Relaxed surfaces of Fe13Ga3 (Pm-3m)

Miller indices refer to the conventional cell with roughly a = 5.8 Å. A slab's termination, or an adsorbate's site, needn't be the most stable one. Unless it was free, the lattice is the bulk crystal's, which may come from another functional.

A (100) slab (26 Fe and 6 Ga atoms, net moment 69.4 μB), relaxed in r2SCAN with the first 16 atoms held:
32
Lattice="5.7762 0 0 0 5.7762 0 0 0 24.2185" pbc="T T F"
Fe 0 0 9.958
Fe 2.888 0 9.958
Fe 0 2.888 9.958
Ga 2.888 2.888 9.958
Fe 1.414 1.414 11.372
Fe 4.362 1.414 11.372
Fe 1.414 4.362 11.372
Fe 4.362 4.362 11.372
Fe 0 0 12.846
Ga 2.888 0 12.846
Ga 0 2.888 12.846
Fe 2.888 2.888 12.846
Fe 1.414 1.414 14.32
Fe 4.362 1.414 14.32
Fe 1.414 4.362 14.32
Fe 4.362 4.362 14.32
Ga 2.888 0 7.122
Ga 0 2.888 7.122
Fe 0 0 7.177
Fe 2.888 2.888 7.189
Fe 1.43 1.43 8.507
Fe 4.347 1.43 8.507
Fe 1.43 4.347 8.507
Fe 4.347 4.347 8.507
Fe 0 0 15.705
Fe 2.888 0 15.754
Fe 0 2.888 15.754
Ga 2.888 2.888 15.821
Fe 1.324 1.324 17.171
Fe 4.452 1.324 17.171
Fe 1.324 4.452 17.171
Fe 4.452 4.452 17.171

A (110) slab (39 Fe and 9 Ga atoms, net moment 103.2 μB), relaxed in r2SCAN with the first 16 atoms held:
48
Lattice="5.7762 0 0 0 8.1687 0 0 0 24.393" pbc="T T F"
Ga 0 0 11.154
Fe 2.888 0 11.154
Fe 1.414 2.084 11.154
Fe 4.362 2.084 11.154
Fe 0 4.084 11.154
Fe 2.888 4.084 11.154
Fe 1.414 6.084 11.154
Fe 4.362 6.084 11.154
Fe 1.414 0 13.239
Fe 4.362 0 13.239
Fe 0 2.042 13.197
Ga 2.888 2.042 13.197
Fe 1.414 4.084 13.154
Fe 4.362 4.084 13.154
Fe 0 6.127 13.197
Ga 2.888 6.127 13.197
Ga 0 4.084 6.95
Fe 0 0 7.122
Fe 1.436 2.006 7.054
Fe 4.34 2.006 7.054
Fe 1.436 6.162 7.054
Fe 4.34 6.162 7.054
Fe 2.888 0 7.183
Fe 2.888 4.084 7.167
Fe 1.422 0 9.079
Fe 4.354 0 9.079
Fe 0 2.047 9.097
Ga 2.888 2.053 9.135
Fe 1.408 4.084 9.125
Fe 4.368 4.084 9.125
Fe 0 6.122 9.097
Ga 2.888 6.116 9.135
Fe 0 0 15.215
Fe 2.888 0 15.229
Ga 0 4.084 15.221
Fe 2.888 4.084 15.211
Fe 1.428 2.005 15.257
Fe 4.348 2.005 15.257
Fe 1.428 6.164 15.257
Fe 4.348 6.164 15.257
Fe 1.351 0 17.197
Fe 4.426 0 17.197
Fe 0 2.106 17.211
Fe 0 6.063 17.211
Fe 1.496 4.084 17.251
Fe 4.28 4.084 17.251
Ga 2.888 2.001 17.407
Ga 2.888 6.168 17.407

A (210) slab (52 Fe and 12 Ga atoms, net moment 138.8 μB), relaxed in r2SCAN with the first 28 atoms held:
64
Lattice="5.7762 0 0 0 12.9159 0 0 0 24.4195" pbc="T T F"
Ga 0 1.292 10.259
Fe 2.888 1.292 10.259
Fe 0 7.75 10.259
Ga 2.888 7.75 10.259
Fe 1.414 3.269 10.918
Fe 4.362 3.269 10.918
Fe 1.414 9.7 10.865
Fe 4.362 9.7 10.865
Fe 0 5.166 11.551
Fe 2.888 5.166 11.551
Fe 0 11.624 11.551
Ga 2.888 11.624 11.551
Fe 1.414 0.632 12.236
Fe 4.362 0.632 12.236
Fe 1.414 7.064 12.183
Fe 4.362 7.064 12.183
Fe 0 2.583 12.842
Ga 2.888 2.583 12.842
Ga 0 9.041 12.842
Fe 2.888 9.041 12.842
Fe 1.414 4.534 13.448
Fe 4.362 4.534 13.448
Fe 1.414 11.018 13.501
Fe 4.362 11.018 13.501
Fe 0 0 14.134
Fe 2.888 0 14.134
Fe 0 6.458 14.134
Ga 2.888 6.458 14.134
Fe 1.4 10.845 7.19
Fe 4.376 10.845 7.19
Ga 2.888 12.882 7.492
Ga 0 6.476 7.742
Fe 0 12.871 7.74
Fe 2.888 6.449 7.821
Fe 1.487 1.89 8.329
Fe 4.289 1.89 8.329
Fe 1.44 8.44 8.263
Fe 4.336 8.44 8.263
Fe 0 3.845 8.937
Ga 2.888 3.898 8.855
Fe 0 10.307 9.007
Fe 2.888 10.312 9.008
Fe 1.428 5.777 9.635
Fe 4.348 5.777 9.635
Fe 1.43 12.246 9.581
Fe 4.346 12.246 9.581
Fe 1.412 1.933 14.773
Fe 4.364 1.933 14.773
Fe 1.428 8.399 14.798
Fe 4.348 8.399 14.798
Fe 2.888 3.874 15.361
Fe 0 10.342 15.405
Ga 2.888 10.408 15.387
Ga 0 3.879 15.51
Fe 1.427 5.869 16.111
Fe 4.349 5.869 16.111
Fe 1.363 12.283 16.116
Fe 4.414 12.283 16.116
Fe 0 1.326 16.591
Ga 2.888 1.286 16.632
Fe 2.888 7.854 16.61
Fe 0 7.806 16.674
Fe 1.388 9.723 17.279
Fe 4.388 9.723 17.279

A (111) slab (52 Fe and 12 Ga atoms, net moment 136.8 μB), relaxed in r2SCAN with the first 20 atoms held:
64
Lattice="8.1687 0 0 4.0844 7.0743 0 0 0 27.4108" pbc="T T F"
Fe 0 0 11.969
Fe 6.169 3.561 12.038
Fe 10.169 3.561 12.038
Fe 8.169 7.026 12.038
Ga 2.042 1.179 12.855
Ga 6.127 1.179 12.855
Ga 4.084 4.716 12.855
Fe 8.169 4.716 12.855
Fe 4.084 2.358 13.74
Fe 8.169 2.407 13.671
Fe 6.169 5.871 13.671
Fe 10.169 5.871 13.671
Fe 0 0 14.522
Fe 4.084 0 14.522
Fe 2.042 3.537 14.522
Fe 6.127 3.537 14.522
Fe 8.169 4.716 15.304
Fe 2.084 1.203 15.373
Fe 6.084 1.203 15.373
Fe 4.084 4.668 15.373
Fe 0 0 7.26
Fe 2.091 1.207 7.974
Fe 6.078 1.207 7.974
Fe 4.084 4.66 7.974
Fe 8.169 4.716 8.022
Fe 8.169 2.242 8.712
Fe 6.026 5.953 8.712
Fe 10.312 5.953 8.712
Fe 4.084 2.358 8.987
Ga 6.179 3.568 9.331
Ga 10.158 3.568 9.331
Ga 8.169 7.013 9.331
Fe 0 0 9.594
Fe 2.057 1.188 10.347
Fe 6.112 1.188 10.347
Fe 4.084 4.699 10.347
Fe 8.169 4.716 10.394
Fe 8.169 2.354 11.198
Fe 6.123 5.898 11.198
Fe 10.215 5.898 11.198
Fe 4.084 2.358 11.317
Fe 4.084 2.358 16.227
Ga 8.169 2.367 16.206
Ga 6.134 5.891 16.206
Ga 10.203 5.891 16.206
Fe 0 0 17.023
Fe 4.084 0.034 17.017
Fe 2.072 3.52 17.017
Fe 6.097 3.52 17.017
Fe 2.031 1.173 17.806
Fe 6.138 1.173 17.806
Fe 4.084 4.729 17.806
Fe 8.169 4.716 17.939
Fe 8.169 2.267 18.775
Fe 4.084 2.358 18.804
Fe 6.047 5.941 18.775
Fe 10.29 5.941 18.775
Fe 0 0 19.477
Ga 6.27 3.62 19.572
Ga 10.067 3.62 19.572
Ga 8.169 6.908 19.572
Fe 2.043 1.179 20.149
Fe 6.126 1.179 20.149
Fe 4.084 4.715 20.149

A (310) slab (78 Fe and 18 Ga atoms, net moment 208.2 μB), relaxed in r2SCAN with the first 48 atoms held:
96
Lattice="5.7762 0 0 0 18.2658 0 0 0 25.9752" pbc="T T F"
Fe 1.414 3.616 10.704
Fe 4.362 3.616 10.704
Fe 0 8.22 10.723
Ga 2.888 8.22 10.723
Fe 1.414 12.824 10.742
Fe 4.362 12.824 10.742
Fe 0 17.353 10.723
Ga 2.888 17.353 10.723
Fe 1.414 0.932 11.599
Fe 4.362 0.932 11.599
Ga 0 5.48 11.636
Fe 2.888 5.48 11.636
Fe 0 14.613 11.636
Fe 2.888 14.613 11.636
Fe 1.414 10.027 11.674
Fe 4.362 10.027 11.674
Fe 0 2.74 12.55
Ga 2.888 2.74 12.55
Fe 0 11.873 12.55
Ga 2.888 11.873 12.55
Fe 1.414 16.402 12.531
Fe 4.362 16.402 12.531
Fe 1.414 7.344 12.569
Fe 4.362 7.344 12.569
Fe 1.414 13.718 13.425
Fe 4.362 13.718 13.425
Ga 0 0 13.463
Fe 2.888 0 13.463
Fe 1.414 4.548 13.501
Fe 4.362 4.548 13.501
Fe 0 9.133 13.463
Fe 2.888 9.133 13.463
Fe 1.414 1.864 14.395
Fe 4.362 1.864 14.395
Fe 0 6.393 14.376
Ga 2.888 6.393 14.376
Fe 1.414 10.922 14.358
Fe 4.362 10.922 14.358
Fe 0 15.526 14.376
Ga 2.888 15.526 14.376
Fe 0 3.653 15.29
Fe 2.888 3.653 15.29
Fe 1.414 8.238 15.252
Fe 4.362 8.238 15.252
Ga 0 12.786 15.29
Fe 2.888 12.786 15.29
Fe 1.414 17.334 15.327
Fe 4.362 17.334 15.327
Ga 2.888 0.934 7.135
Fe 1.387 5.444 7.149
Fe 4.389 5.444 7.149
Fe 0 0.852 7.194
Fe 1.36 2.748 7.928
Fe 4.416 2.748 7.928
Fe 0 7.258 8.019
Ga 0 16.449 8.038
Fe 2.888 7.203 8.081
Fe 2.888 16.475 8.104
Fe 1.433 0.014 8.902
Fe 4.343 0.014 8.902
Ga 2.888 4.493 8.926
Fe 0 4.563 8.917
Fe 1.42 9.1 8.865
Fe 4.357 9.1 8.865
Fe 0 13.744 9.004
Ga 2.888 13.703 8.967
Ga 0 11.01 9.725
Fe 0 1.833 9.804
Fe 2.888 1.845 9.803
Fe 1.428 6.398 9.791
Fe 4.348 6.398 9.791
Fe 1.431 15.508 9.815
Fe 4.345 15.508 9.815
Fe 2.888 10.979 9.874
Fe 0 0.927 16.204
Fe 0 10.059 16.234
Fe 1.442 14.63 16.239
Fe 4.334 14.63 16.239
Ga 2.888 0.93 16.263
Fe 1.439 5.395 16.263
Fe 4.337 5.395 16.263
Ga 2.888 9.983 16.301
Ga 0 7.281 17.038
Fe 2.888 7.32 16.954
Fe 1.343 2.837 17.076
Fe 4.433 2.837 17.076
Fe 1.5 11.914 17.109
Fe 4.277 11.914 17.109
Fe 0 16.446 17.06
Fe 2.888 16.488 17.089
Fe 0 13.745 17.968
Fe 1.309 18.194 18.043
Fe 4.467 18.194 18.043
Ga 2.888 13.713 18.229
Fe 1.388 15.688 18.801
Fe 4.389 15.688 18.801

A (100) slab (52 Fe and 12 Ga atoms, net moment 138.3 μB), relaxed in r2SCAN:
64
Lattice="5.7762 0 0 0 11.5523 0 0 0 25.6923" pbc="T T F"
Ga 0 8.634 7.201
Fe 0 11.445 7.206
Ga 2.888 11.543 7.191
Fe 2.888 8.726 7.26
Fe 1.353 1.51 8.474
Fe 4.423 1.51 8.474
Fe 1.325 4.407 8.482
Fe 4.451 4.407 8.482
Fe 1.421 7.062 8.508
Fe 4.355 7.062 8.508
Fe 1.423 10.128 8.579
Fe 4.353 10.128 8.579
Ga 2.888 2.922 9.903
Ga 2.888 8.617 9.946
Fe 0 0.065 9.969
Fe 2.888 0.083 9.967
Fe 0 2.933 9.981
Fe 2.888 5.706 9.956
Fe 0 5.751 9.994
Fe 0 8.618 9.974
Fe 1.417 10.155 11.318
Fe 4.359 10.155 11.318
Fe 1.425 1.475 11.391
Fe 4.352 1.475 11.391
Fe 1.43 4.334 11.422
Fe 4.346 4.334 11.422
Fe 1.431 7.156 11.367
Fe 4.345 7.156 11.367
Fe 0 0.004 12.824
Ga 0 8.67 12.775
Fe 2.888 8.671 12.796
Ga 2.888 11.55 12.804
Ga 0 2.894 12.917
Fe 2.888 2.895 12.896
Fe 0 5.781 12.868
Ga 2.888 5.773 12.888
Fe 1.431 1.38 14.325
Fe 4.345 1.38 14.325
Fe 1.425 7.251 14.301
Fe 4.352 7.251 14.301
Fe 1.43 10.11 14.27
Fe 4.346 10.11 14.27
Fe 1.417 4.378 14.374
Fe 4.359 4.378 14.374
Fe 0 2.841 15.718
Ga 2.888 2.841 15.746
Fe 0 5.841 15.723
Fe 2.888 5.859 15.725
Fe 0 8.709 15.711
Fe 0 11.527 15.699
Fe 2.888 11.483 15.736
Ga 2.888 8.698 15.789
Fe 1.423 4.352 17.113
Fe 4.353 4.352 17.113
Fe 1.421 1.285 17.184
Fe 4.355 1.285 17.184
Fe 1.353 7.286 17.218
Fe 4.423 7.286 17.218
Fe 1.325 10.183 17.21
Fe 4.451 10.183 17.21
Fe 2.888 2.95 18.432
Ga 0 2.858 18.492
Fe 0 5.669 18.486
Ga 2.888 5.767 18.501
